Relaxed structures: R-3 BaSnF6(01-12) on Fm-3m CaO(100)

2 cells of BaSnF6(01-12) on 6 of CaO(100), with [01-1-1] along [001]; the film is strained by −1.8% and −1.8% in the plane and +1.3% along its normal. The learned potential PET-MAD placed the film on the substrate, for up to three pairs of terminations. DFT then relaxed up to 6 Å on each side of the interface, with the rest of the substrate held and the rest of the film rigid, and the same atoms of each slab alone.

The interface (12 Ba, 48 Ca, 72 F, 48 O and 12 Sn atoms), relaxed in r2SCAN+rVV10:
192
Lattice="3.3892 3.3892 0 -10.1675 10.1675 0 0 0 51.84" pbc="T T F"
Ca -1.694 5.081 6.635
Ca 1.695 5.081 6.635
Ca -5.083 8.47 6.635
Ca -1.694 8.47 6.635
Ca -8.472 11.859 6.635
Ca -5.083 11.859 6.635
O -0.001 3.386 6.666
O -3.39 6.775 6.666
O -0.001 6.775 6.666
O -6.779 10.165 6.666
O -3.39 10.165 6.666
O -6.779 13.554 6.666
Ca 0.001 -0.001 9.001
O 1.694 1.694 9.011
Ca -3.388 3.388 9.001
Ca 0.001 3.388 9.001
O -1.695 5.084 9.011
O 1.694 5.084 9.011
Ca -6.778 6.777 9.001
Ca -3.389 6.777 9.001
O -5.085 8.473 9.011
O -1.695 8.473 9.011
Ca -6.778 10.166 9.001
O -5.085 11.862 9.011
O 0 0 11.393
Ca -1.695 1.695 11.393
Ca 1.695 1.695 11.393
O -3.389 3.389 11.393
O 0 3.389 11.393
Ca -5.084 5.084 11.393
Ca -1.695 5.084 11.393
O -6.778 6.778 11.393
O -3.389 6.778 11.393
Ca -8.473 8.473 11.393
Ca -5.084 8.473 11.393
O -6.778 10.167 11.393
Ca 0 0 13.789
O -1.695 1.695 13.789
O 1.695 1.695 13.789
Ca -3.389 3.389 13.789
Ca 0 3.389 13.789
O -5.084 5.084 13.789
O -1.695 5.084 13.789
Ca -6.778 6.778 13.789
Ca -3.389 6.778 13.789
O -8.473 8.473 13.789
O -5.084 8.473 13.789
Ca -6.778 10.167 13.789
O 0 0 16.186
Ca -1.695 1.695 16.186
Ca 1.695 1.695 16.186
O -3.389 3.389 16.186
O 0 3.389 16.186
Ca -5.084 5.084 16.186
Ca -1.695 5.084 16.186
O -6.778 6.778 16.186
O -3.389 6.778 16.186
Ca -8.473 8.473 16.186
Ca -5.084 8.473 16.186
O -6.778 10.167 16.186
Ca 0 0 18.583
O -1.695 1.695 18.583
O 1.695 1.695 18.583
Ca -3.389 3.389 18.583
Ca 0 3.389 18.583
O -5.084 5.084 18.583
O -1.695 5.084 18.583
Ca -6.778 6.778 18.583
Ca -3.389 6.778 18.583
O -8.473 8.473 18.583
O -5.084 8.473 18.583
Ca -6.778 10.167 18.583
O 0.014 0.02 21.009
Ca -1.702 1.718 20.98
Ca 1.705 1.717 20.96
O 0.028 3.377 20.969
Ca -1.694 5.082 20.971
O -3.398 6.771 20.968
O -0.015 6.793 20.981
Ca -8.453 8.472 20.963
Ca -5.088 8.475 20.97
Ca -1.707 8.469 20.984
O -6.794 10.204 20.957
O -3.382 10.158 20.978
O -8.462 8.508 23.238
O -1.671 1.699 23.269
O -1.728 5.115 23.27
Ca -3.414 6.759 23.267
O -5.052 8.431 23.265
Ca -10.119 10.205 23.345
Ca -6.735 10.166 23.32
Ca -0.023 3.447 23.35
Ca -0.005 6.774 23.42
O -1.743 8.458 23.448
Ca -3.416 10.184 23.419
O 1.739 1.757 23.68
F -6.364 9.846 25.503
F -0.328 3.549 25.612
F -3.341 3.646 25.876
F -6.934 6.98 26.055
F -8.858 9.338 26.342
Ba 1.941 2.17 26.579
F 1.894 4.828 26.664
Sn -7.054 8.744 26.948
Sn -1.731 3.363 26.984
Ba -2.614 7.795 27.104
F -1.702 5.34 27.274
F -5.196 8.32 27.571
F -6.758 10.485 27.882
F -0.147 3.294 28.172
F -4.159 5.896 28.443
F -9.296 10.938 28.476
F -2.831 3.303 28.614
F -7.698 8.214 28.721
F -3.225 9.365 29.338
F 1.817 4.546 29.535
F -1.847 7.174 29.715
F -6.988 12.27 29.817
Sn 0.129 0.58 30.28
Ba -0.653 4.754 30.307
Sn -4.93 5.648 30.29
Ba -5.813 9.931 30.295
F -4.568 7.514 30.761
F 0.573 2.418 30.868
F -3.216 5.233 31.138
F -8.32 10.273 31.144
F -2.03 2.837 31.678
F -7.114 7.921 31.678
F 2.765 3.781 32.106
F -2.319 8.864 32.106
F -1.13 6.459 32.596
F -6.213 11.543 32.596
F 0.195 4.203 32.976
F -4.888 9.286 32.976
Ba 1.427 1.825 33.497
Sn 0.581 6.06 33.498
Ba -3.656 6.909 33.497
Sn -4.503 11.143 33.498
F -2.426 4.529 34.017
F -7.509 9.612 34.017
F -1.097 2.275 34.4
F -6.181 7.358 34.4
F -1.607 8.344 34.888
F -6.691 13.428 34.888
F -0.201 5.898 35.316
F -5.285 10.982 35.316
F 0.988 3.493 35.806
F -4.095 8.577 35.806
F -2.771 6.32 36.186
F -7.854 11.404 36.186
Sn 2.699 3.094 36.708
Ba -1.539 3.943 36.707
Sn -2.385 8.178 36.708
Ba -6.622 9.026 36.707
F -0.308 1.563 37.227
F -5.392 6.646 37.227
F -4.063 4.392 37.609
F -9.147 9.476 37.609
F 0.511 5.378 38.098
F -4.573 10.462 38.098
F 1.917 2.932 38.526
F -3.167 8.016 38.526
F -1.978 5.611 39.016
F -7.061 10.694 39.016
F -0.661 3.314 39.401
F -5.744 8.398 39.401
Sn -0.274 5.177 39.892
Sn -5.358 10.261 39.892
Ba 0.58 0.965 40.018
Ba -4.504 6.049 40.018
F -3.311 3.653 40.439
F -8.395 8.737 40.439
F 1.418 4.763 40.798
F -3.665 9.847 40.798
F -2.501 7.483 41.503
F -7.584 12.567 41.503
F -1.039 4.987 41.716
F -6.123 10.071 41.716
F 0.081 2.545 42.303
F -5.003 7.628 42.303
F -3.634 5.388 42.684
F -8.717 10.471 42.684
Ba -2.409 3.092 43.036
Ba -7.492 8.176 43.036
Sn 1.786 2.176 43.327
Sn -3.298 7.26 43.327
F 1.815 4.109 43.705
F -3.269 9.193 43.705
F -1.551 6.619 44.021
F -6.635 11.702 44.021
F 0.813 1.873 44.954
F -4.271 6.957 44.954

The strained slab of R-3 BaSnF6(01-12) alone (12 Ba, 72 F and 12 Sn atoms), relaxed in r2SCAN+rVV10:
96
Lattice="3.3892 3.3892 0 -10.1675 10.1675 0 0 0 33.6" pbc="T T F"
F -0.916 3.91 6.974
F -6.005 9 6.971
F -3.611 4.254 7.918
F -8.698 9.336 7.918
F 1.468 5.074 8.233
F -3.615 10.158 8.23
Sn -1.867 3.613 8.608
Sn -6.952 8.697 8.606
Ba 2.335 2.7 8.891
Ba -2.748 7.784 8.891
F -1.524 5.482 9.248
F -6.609 10.566 9.249
F -0.161 3.244 9.624
F -5.245 8.328 9.62
F -4.135 5.889 10.185
F -9.219 10.972 10.185
F -2.664 3.394 10.428
F -7.746 8.475 10.427
F 1.89 4.406 11.114
F -3.194 9.489 11.114
F -1.857 7.221 11.464
F -6.942 12.305 11.464
Ba -0.654 4.827 11.9
Ba -5.738 9.91 11.899
Sn 0.195 0.608 12.014
Sn -4.889 5.692 12.014
F 0.583 2.467 12.511
F -4.501 7.551 12.51
F -3.177 5.252 12.863
F -8.261 10.335 12.862
F -2 2.863 13.38
F -7.084 7.947 13.38
F 2.795 3.807 13.808
F -2.288 8.89 13.808
F -1.099 6.485 14.298
F -6.182 11.569 14.298
F 0.226 4.229 14.678
F -4.858 9.312 14.678
Ba 1.458 1.851 15.199
Sn 0.611 6.086 15.2
Ba -3.626 6.935 15.199
Sn -4.472 11.169 15.2
F -2.395 4.555 15.719
F -7.479 9.638 15.719
F -1.067 2.301 16.102
F -6.151 7.384 16.102
F -4.966 4.981 16.59
F -10.05 10.065 16.59
F -0.171 5.924 17.018
F -5.254 11.008 17.018
F 1.019 3.519 17.508
F -4.065 8.603 17.508
F -2.74 6.346 17.888
F -7.824 11.43 17.888
Sn 2.729 3.12 18.41
Ba -1.508 3.969 18.409
Sn -2.354 8.204 18.41
Ba -6.592 9.052 18.409
F -0.277 1.589 18.929
F -5.361 6.672 18.929
F -4.033 4.418 19.311
F -9.116 9.502 19.311
F 0.541 5.404 19.8
F -4.543 10.488 19.8
F 1.947 2.958 20.228
F -3.137 8.042 20.228
F -1.947 5.637 20.718
F -7.031 10.72 20.718
F -0.63 3.34 21.103
F -5.714 8.424 21.103
Sn -0.243 5.203 21.594
Sn -5.327 10.287 21.594
Ba 0.61 0.991 21.72
Ba -4.474 6.075 21.72
F -3.28 3.679 22.141
F -8.364 8.763 22.141
F 1.449 4.789 22.5
F -3.635 9.873 22.5
F -2.47 7.509 23.205
F -7.554 12.593 23.205
F -1.009 5.013 23.418
F -6.092 10.097 23.418
F 0.111 2.571 24.005
F -4.973 7.654 24.005
F -3.603 5.414 24.386
F -8.687 10.497 24.386
Ba -2.378 3.118 24.738
Ba -7.462 8.202 24.738
Sn 1.816 2.203 25.029
Sn -3.267 7.286 25.029
F 1.845 4.135 25.407
F -3.238 9.219 25.407
F -1.52 6.645 25.723
F -6.604 11.728 25.723
F 0.843 1.899 26.656
F -4.24 6.983 26.656
